Relaxed structures from a DFT study of CH2NH2 adsorbed on Mo/N-terminated β-Mo2N(001)

They can include metastable forms and reference structures, such as a clean host or a free molecule. Learned potentials proposed many of the starting structures, and made any amorphous part.

A slab (CH4Mo72N37), relaxed in rev-vdW-DF2 with the first 72 atoms held:
114
Lattice="12.0037 0 0 -3.0009 9.0027 0 0 0 25" pbc="T T F"
Mo 1.511 1.5 6
Mo 7.512 1.5 6
Mo -1.49 4.501 6
Mo 4.511 4.501 6
Mo 1.51 7.502 6
Mo 7.512 7.502 6
N 0.01 0 6.094
N 6.012 0 6.094
N 3.011 3.001 6.094
N 9.013 3.001 6.094
N 0.01 6.002 6.094
N 6.012 6.002 6.094
Mo 4.511 1.5 6.189
Mo 10.513 1.5 6.189
Mo 1.511 4.501 6.189
Mo 7.512 4.501 6.189
Mo -1.49 7.502 6.189
Mo 4.511 7.502 6.189
Mo 3.011 0 7.997
Mo 9.013 0 7.997
Mo 0.01 3.001 7.997
Mo 6.012 3.001 7.997
Mo 3.011 6.002 7.997
Mo 9.013 6.002 7.997
N 1.511 1.5 8.091
N 7.512 1.5 8.091
N -1.49 4.501 8.091
N 4.511 4.501 8.091
N 1.51 7.502 8.091
N 7.512 7.502 8.091
Mo 0.01 0 8.185
Mo 6.012 0 8.185
Mo 3.011 3.001 8.185
Mo 9.013 3.001 8.185
Mo 0.01 6.002 8.185
Mo 6.012 6.002 8.185
Mo 4.511 1.5 9.993
Mo 10.513 1.5 9.993
Mo 1.511 4.501 9.993
Mo 7.512 4.501 9.993
Mo -1.49 7.502 9.993
Mo 4.511 7.502 9.993
N 3.011 0 10.088
N 9.013 0 10.088
N 0.01 3.001 10.088
N 6.012 3.001 10.088
N 3.011 6.002 10.088
N 9.013 6.002 10.088
Mo 1.511 1.5 10.182
Mo 7.512 1.5 10.182
Mo -1.49 4.501 10.182
Mo 4.511 4.501 10.182
Mo 1.51 7.502 10.182
Mo 7.512 7.502 10.182
Mo 0.01 0 11.99
Mo 6.012 0 11.99
Mo 3.011 3.001 11.99
Mo 9.013 3.001 11.99
Mo 0.01 6.002 11.99
Mo 6.012 6.002 11.99
N 4.511 1.5 12.084
N 10.513 1.5 12.084
N 1.511 4.501 12.084
N 7.512 4.501 12.084
N -1.49 7.502 12.084
N 4.511 7.502 12.084
Mo 3.011 0 12.178
Mo 9.013 0 12.178
Mo 0.01 3.001 12.178
Mo 6.012 3.001 12.178
Mo 3.011 6.002 12.178
Mo 9.013 6.002 12.178
N 12.002 0 14.017
Mo 1.494 1.496 14.127
N 3.013 2.994 14.054
N 9.009 3.005 14.064
N 0.009 6.01 14.058
N 6.009 6 14.066
N 3.012 9 14.066
Mo 7.508 1.505 14.165
Mo -1.502 4.512 14.158
Mo 4.51 4.499 14.161
Mo 1.514 7.5 14.167
Mo 7.523 7.529 14.173
Mo 4.526 1.509 14.264
Mo 10.525 1.485 14.267
Mo 1.512 4.495 14.257
Mo 7.516 4.503 14.27
Mo -1.495 7.506 14.278
Mo 4.523 7.504 14.266
Mo 0.009 3.013 15.969
Mo 6.009 2.991 15.983
Mo 0.044 5.948 16.048
Mo 3.004 6.003 15.986
Mo 9.002 5.979 15.97
Mo -0.039 8.983 16.008
Mo 6.004 8.989 15.988
Mo 3.038 3.05 16.051
Mo 9.033 2.975 16.058
Mo 6.015 5.997 16.063
Mo -2.939 8.959 16.14
Mo 3.035 9.001 16.061
N 1.504 1.559 16.23
N 7.519 1.502 16.338
N -1.503 4.506 16.336
N 4.531 4.514 16.337
N 1.518 7.495 16.323
N 7.51 7.503 16.326
C -2.132 8.621 18.202
N -0.635 8.824 18.159
H 2.618 0.702 18.617
H -2.328 7.598 18.563
H -0.128 8.08 18.649
H 0.431 0.317 18.934

A slab (CH4Mo72N37), relaxed in rev-vdW-DF2 with the first 72 atoms held:
114
Lattice="12.0037 0 0 -3.0009 9.0027 0 0 0 25" pbc="T T F"
Mo 1.511 1.5 6
Mo 7.512 1.5 6
Mo -1.49 4.501 6
Mo 4.511 4.501 6
Mo 1.51 7.502 6
Mo 7.512 7.502 6
N 0.01 0 6.094
N 6.012 0 6.094
N 3.011 3.001 6.094
N 9.013 3.001 6.094
N 0.01 6.002 6.094
N 6.012 6.002 6.094
Mo 4.511 1.5 6.188
Mo 10.513 1.5 6.188
Mo 1.511 4.501 6.188
Mo 7.512 4.501 6.188
Mo -1.49 7.502 6.188
Mo 4.511 7.502 6.188
Mo 3.011 0 7.997
Mo 9.013 0 7.997
Mo 0.01 3.001 7.997
Mo 6.012 3.001 7.997
Mo 3.011 6.002 7.997
Mo 9.013 6.002 7.997
N 1.511 1.5 8.091
N 7.512 1.5 8.091
N -1.49 4.501 8.091
N 4.511 4.501 8.091
N 1.51 7.502 8.091
N 7.512 7.502 8.091
Mo 0.01 0 8.185
Mo 6.012 0 8.185
Mo 3.011 3.001 8.185
Mo 9.013 3.001 8.185
Mo 0.01 6.002 8.185
Mo 6.012 6.002 8.185
Mo 4.511 1.5 9.993
Mo 10.513 1.5 9.993
Mo 1.511 4.501 9.993
Mo 7.512 4.501 9.993
Mo -1.49 7.502 9.993
Mo 4.511 7.502 9.993
N 3.011 0 10.088
N 9.013 0 10.088
N 0.01 3.001 10.088
N 6.012 3.001 10.088
N 3.011 6.002 10.088
N 9.013 6.002 10.088
Mo 1.511 1.5 10.182
Mo 7.512 1.5 10.182
Mo -1.49 4.501 10.182
Mo 4.511 4.501 10.182
Mo 1.51 7.502 10.182
Mo 7.512 7.502 10.182
Mo 0.01 0 11.99
Mo 6.012 0 11.99
Mo 3.011 3.001 11.99
Mo 9.013 3.001 11.99
Mo 0.01 6.002 11.99
Mo 6.012 6.002 11.99
N 4.511 1.5 12.084
N 10.513 1.5 12.084
N 1.511 4.501 12.084
N 7.512 4.501 12.084
N -1.49 7.502 12.084
N 4.511 7.502 12.084
Mo 3.011 0 12.178
Mo 9.013 0 12.178
Mo 0.01 3.001 12.178
Mo 6.012 3.001 12.178
Mo 3.011 6.002 12.178
Mo 9.013 6.002 12.178
N 6.013 0.007 14.021
N 0.012 -0.001 14.061
N 3.013 3.001 14.063
N 9.015 3.001 14.069
N 0.013 6 14.052
N 6.01 6.004 14.057
Mo 1.513 7.514 14.119
Mo 1.503 1.513 14.158
Mo 7.487 1.491 14.172
Mo -1.491 4.502 14.165
Mo 4.516 4.492 14.152
Mo 7.514 7.501 14.157
Mo 4.53 1.492 14.282
Mo 10.515 1.497 14.264
Mo 1.49 4.481 14.257
Mo 7.506 4.484 14.265
Mo -1.482 7.507 14.258
Mo 4.503 7.496 14.279
Mo 2.995 0.01 15.974
Mo 9.051 0.019 15.965
Mo 0.013 3.005 15.982
Mo 6.024 3.018 16.001
Mo -0.03 5.976 16.047
Mo 6.048 5.972 16.05
Mo 9.016 6.009 15.977
Mo 3.043 6.071 16.033
Mo 3.022 2.981 16.056
Mo 9.02 2.996 16.066
Mo -2.978 8.985 16.059
Mo 3.039 8.957 16.113
N 1.447 7.512 16.225
N 1.497 1.511 16.331
N 7.517 1.493 16.323
N 4.516 4.494 16.313
N 10.496 4.489 16.342
N 7.513 7.497 16.33
C 3.289 6.716 18.155
N 3.23 8.228 18.224
H 4.248 6.385 18.583
H 4.065 8.61 18.681
H 2.482 6.3 18.778
H 2.427 8.532 18.784

A slab (CH4Mo72N37), relaxed in rev-vdW-DF2 with the first 72 atoms held:
114
Lattice="12.0037 0 0 -3.0009 9.0027 0 0 0 25" pbc="T T F"
Mo 1.511 1.5 6
Mo 7.512 1.5 6
Mo -1.49 4.501 6
Mo 4.511 4.501 6
Mo 1.51 7.502 6
Mo 7.512 7.502 6
N 0.01 0 6.094
N 6.012 0 6.094
N 3.011 3.001 6.094
N 9.013 3.001 6.094
N 0.01 6.002 6.094
N 6.012 6.002 6.094
Mo 4.511 1.5 6.188
Mo 10.513 1.5 6.188
Mo 1.511 4.501 6.188
Mo 7.512 4.501 6.188
Mo -1.49 7.502 6.188
Mo 4.511 7.502 6.188
Mo 3.011 0 7.997
Mo 9.013 0 7.997
Mo 0.01 3.001 7.997
Mo 6.012 3.001 7.997
Mo 3.011 6.002 7.997
Mo 9.013 6.002 7.997
N 1.511 1.5 8.091
N 7.512 1.5 8.091
N -1.49 4.501 8.091
N 4.511 4.501 8.091
N 1.51 7.502 8.091
N 7.512 7.502 8.091
Mo 0.01 0 8.185
Mo 6.012 0 8.185
Mo 3.011 3.001 8.185
Mo 9.013 3.001 8.185
Mo 0.01 6.002 8.185
Mo 6.012 6.002 8.185
Mo 4.511 1.5 9.993
Mo 10.513 1.5 9.993
Mo 1.511 4.501 9.993
Mo 7.512 4.501 9.993
Mo -1.49 7.502 9.993
Mo 4.511 7.502 9.993
N 3.011 0 10.088
N 9.013 0 10.088
N 0.01 3.001 10.088
N 6.012 3.001 10.088
N 3.011 6.002 10.088
N 9.013 6.002 10.088
Mo 1.511 1.5 10.182
Mo 7.512 1.5 10.182
Mo -1.49 4.501 10.182
Mo 4.511 4.501 10.182
Mo 1.51 7.502 10.182
Mo 7.512 7.502 10.182
Mo 0.01 0 11.99
Mo 6.012 0 11.99
Mo 3.011 3.001 11.99
Mo 9.013 3.001 11.99
Mo 0.01 6.002 11.99
Mo 6.012 6.002 11.99
N 4.511 1.5 12.084
N 10.513 1.5 12.084
N 1.511 4.501 12.084
N 7.512 4.501 12.084
N -1.49 7.502 12.084
N 4.511 7.502 12.084
Mo 3.011 0 12.178
Mo 9.013 0 12.178
Mo 0.01 3.001 12.178
Mo 6.012 3.001 12.178
Mo 3.011 6.002 12.178
Mo 9.013 6.002 12.178
N 3.02 3.003 14.02
N 0.006 0.005 14.053
N 6.012 0.002 14.064
Mo 1.52 1.503 14.116
N 9.01 3.002 14.061
N 0.011 5.997 14.057
N 6.014 6.002 14.068
Mo 7.513 1.498 14.164
Mo -1.499 4.506 14.151
Mo 4.506 4.473 14.174
Mo 1.516 7.5 14.152
Mo 7.511 7.503 14.164
Mo 4.5 1.518 14.274
Mo 10.487 1.477 14.256
Mo 1.505 4.489 14.277
Mo 7.504 4.502 14.268
Mo -1.491 7.502 14.261
Mo 4.513 7.506 14.267
Mo 9.015 0.009 15.986
Mo 0.076 3.028 16.033
Mo 6.025 3.014 15.993
Mo -0.013 6.039 16.05
Mo 3.03 6.034 15.962
Mo 9.025 6 15.989
Mo 0.017 8.991 15.97
Mo 8.989 8.957 16.049
Mo 5.994 0.017 16.06
Mo 2.966 3.028 16.11
Mo 8.998 3.006 16.055
Mo 6.007 6.01 16.066
N 1.517 1.437 16.223
N 7.51 1.498 16.334
N -1.497 4.509 16.31
N 4.511 4.499 16.327
N 1.521 7.493 16.33
N 7.495 7.491 16.341
N 2.235 3.232 18.221
C 0.722 3.266 18.155
H 0.372 4.21 18.6
H 2.602 4.086 18.654
H 0.324 2.439 18.764
H 2.555 2.45 18.8

A slab (CH4Mo72N37), relaxed in rev-vdW-DF2 with the first 72 atoms held:
114
Lattice="12.0037 0 0 -3.0009 9.0027 0 0 0 25" pbc="T T F"
Mo 1.511 1.5 6
Mo 7.512 1.5 6
Mo -1.49 4.501 6
Mo 4.511 4.501 6
Mo 1.51 7.502 6
Mo 7.512 7.502 6
N 0.01 0 6.094
N 6.012 0 6.094
N 3.011 3.001 6.094
N 9.013 3.001 6.094
N 0.01 6.002 6.094
N 6.012 6.002 6.094
Mo 4.511 1.5 6.189
Mo 10.513 1.5 6.189
Mo 1.511 4.501 6.189
Mo 7.512 4.501 6.189
Mo -1.49 7.502 6.189
Mo 4.511 7.502 6.189
Mo 3.011 0 7.997
Mo 9.013 0 7.997
Mo 0.01 3.001 7.997
Mo 6.012 3.001 7.997
Mo 3.011 6.002 7.997
Mo 9.013 6.002 7.997
N 1.511 1.5 8.091
N 7.512 1.5 8.091
N -1.49 4.501 8.091
N 4.511 4.501 8.091
N 1.51 7.502 8.091
N 7.512 7.502 8.091
Mo 0.01 0 8.185
Mo 6.012 0 8.185
Mo 3.011 3.001 8.185
Mo 9.013 3.001 8.185
Mo 0.01 6.002 8.185
Mo 6.012 6.002 8.185
Mo 4.511 1.5 9.993
Mo 10.513 1.5 9.993
Mo 1.511 4.501 9.993
Mo 7.512 4.501 9.993
Mo -1.49 7.502 9.993
Mo 4.511 7.502 9.993
N 3.011 0 10.088
N 9.013 0 10.088
N 0.01 3.001 10.088
N 6.012 3.001 10.088
N 3.011 6.002 10.088
N 9.013 6.002 10.088
Mo 1.511 1.5 10.182
Mo 7.512 1.5 10.182
Mo -1.49 4.501 10.182
Mo 4.511 4.501 10.182
Mo 1.51 7.502 10.182
Mo 7.512 7.502 10.182
Mo 0.01 0 11.99
Mo 6.012 0 11.99
Mo 3.011 3.001 11.99
Mo 9.013 3.001 11.99
Mo 0.01 6.002 11.99
Mo 6.012 6.002 11.99
N 4.511 1.5 12.084
N 10.513 1.5 12.084
N 1.511 4.501 12.084
N 7.512 4.501 12.084
N -1.49 7.502 12.084
N 4.511 7.502 12.084
Mo 3.011 0 12.178
Mo 9.013 0 12.178
Mo 0.01 3.001 12.178
Mo 6.012 3.001 12.178
Mo 3.011 6.002 12.178
Mo 9.013 6.002 12.178
N 3.011 2.991 14.018
N 0.005 0.001 14.066
N 9.012 3.002 14.063
Mo 4.506 4.483 14.132
N 0.014 6 14.059
N 6.008 6.001 14.053
N 3.01 8.997 14.065
Mo 1.536 1.516 14.17
Mo 7.519 1.488 14.159
Mo -1.486 4.498 14.161
Mo 1.509 7.506 14.168
Mo 7.511 7.501 14.162
Mo 4.497 1.511 14.273
Mo 10.514 1.509 14.267
Mo 1.511 4.498 14.279
Mo 7.499 4.494 14.257
Mo -1.486 7.523 14.261
Mo 4.518 7.51 14.266
Mo -0.021 2.988 15.972
Mo 6.027 2.995 15.975
Mo -0.04 6.042 16.048
Mo 2.987 5.952 16.009
Mo 6.053 6.031 16.049
Mo 9.008 5.996 15.975
Mo -0.005 8.995 15.995
Mo 6.008 8.998 15.98
Mo 0.008 0.002 16.063
Mo 6.002 0.03 16.059
Mo 8.994 3.019 16.06
Mo 2.97 3.056 16.142
N 4.571 4.493 16.235
N 1.504 1.506 16.321
N 7.525 1.495 16.334
N -1.494 4.504 16.334
N 1.504 7.513 16.326
N 7.53 7.516 16.338
C 2.624 3.863 18.204
N 2.838 5.357 18.163
H 1.596 3.676 18.552
H 3.727 5.601 18.61
H 2.106 5.869 18.666
H 3.312 3.419 18.943

A slab (CH4Mo72N37), relaxed in rev-vdW-DF2 with the first 72 atoms held:
114
Lattice="12.0037 0 0 -3.0009 9.0027 0 0 0 25" pbc="T T F"
Mo 1.511 1.5 6
Mo 7.512 1.5 6
Mo -1.49 4.501 6
Mo 4.511 4.501 6
Mo 1.51 7.502 6
Mo 7.512 7.502 6
N 0.01 0 6.094
N 6.012 0 6.094
N 3.011 3.001 6.094
N 9.013 3.001 6.094
N 0.01 6.002 6.094
N 6.012 6.002 6.094
Mo 4.511 1.5 6.188
Mo 10.513 1.5 6.188
Mo 1.511 4.501 6.188
Mo 7.512 4.501 6.188
Mo -1.49 7.502 6.188
Mo 4.511 7.502 6.188
Mo 3.011 0 7.997
Mo 9.013 0 7.997
Mo 0.01 3.001 7.997
Mo 6.012 3.001 7.997
Mo 3.011 6.002 7.997
Mo 9.013 6.002 7.997
N 1.511 1.5 8.091
N 7.512 1.5 8.091
N -1.49 4.501 8.091
N 4.511 4.501 8.091
N 1.51 7.502 8.091
N 7.512 7.502 8.091
Mo 0.01 0 8.185
Mo 6.012 0 8.185
Mo 3.011 3.001 8.185
Mo 9.013 3.001 8.185
Mo 0.01 6.002 8.185
Mo 6.012 6.002 8.185
Mo 4.511 1.5 9.993
Mo 10.513 1.5 9.993
Mo 1.511 4.501 9.993
Mo 7.512 4.501 9.993
Mo -1.49 7.502 9.993
Mo 4.511 7.502 9.993
N 3.011 0 10.088
N 9.013 0 10.088
N 0.01 3.001 10.088
N 6.012 3.001 10.088
N 3.011 6.002 10.088
N 9.013 6.002 10.088
Mo 1.511 1.5 10.182
Mo 7.512 1.5 10.182
Mo -1.49 4.501 10.182
Mo 4.511 4.501 10.182
Mo 1.51 7.502 10.182
Mo 7.512 7.502 10.182
Mo 0.01 0 11.99
Mo 6.012 0 11.99
Mo 3.011 3.001 11.99
Mo 9.013 3.001 11.99
Mo 0.01 6.002 11.99
Mo 6.012 6.002 11.99
N 4.511 1.5 12.084
N 10.513 1.5 12.084
N 1.511 4.501 12.084
N 7.512 4.501 12.084
N -1.49 7.502 12.084
N 4.511 7.502 12.084
Mo 3.011 0 12.178
Mo 9.013 0 12.178
Mo 0.01 3.001 12.178
Mo 6.012 3.001 12.178
Mo 3.011 6.002 12.178
Mo 9.013 6.002 12.178
N 0.011 6.01 14.021
N 0.012 0 14.063
N 6.014 0 14.069
N 3.008 3.003 14.058
N 9.015 2.999 14.052
Mo -1.488 4.514 14.12
N 6.013 6.001 14.062
Mo 1.515 1.49 14.152
Mo 7.512 1.501 14.165
Mo 4.513 4.5 14.157
Mo 1.485 7.493 14.172
Mo 7.505 7.515 14.158
Mo 4.505 1.484 14.265
Mo 10.492 1.481 14.257
Mo 1.502 4.496 14.279
Mo 7.521 4.507 14.258
Mo -1.472 7.494 14.282
Mo 4.514 7.499 14.264
Mo 3.023 0.017 16.001
Mo 9.016 0.004 15.982
Mo 6.015 3.008 15.977
Mo 8.972 2.975 16.047
Mo 0.041 3.069 16.033
Mo 3.05 6.021 15.965
Mo 8.997 6.012 15.975
Mo 3.047 2.972 16.05
Mo 0.037 5.956 16.113
Mo 6.025 5.985 16.059
Mo -2.98 8.983 16.056
Mo 3.017 8.998 16.066
N 10.449 4.511 16.226
N 1.516 1.493 16.313
N 7.495 1.488 16.342
N 4.513 4.497 16.331
N 1.515 7.495 16.323
N 7.499 7.513 16.331
C 0.269 3.712 18.157
N 0.249 5.225 18.223
H 1.204 3.352 18.613
H 1.114 5.584 18.642
H -0.569 3.324 18.757
H -0.52 5.555 18.814
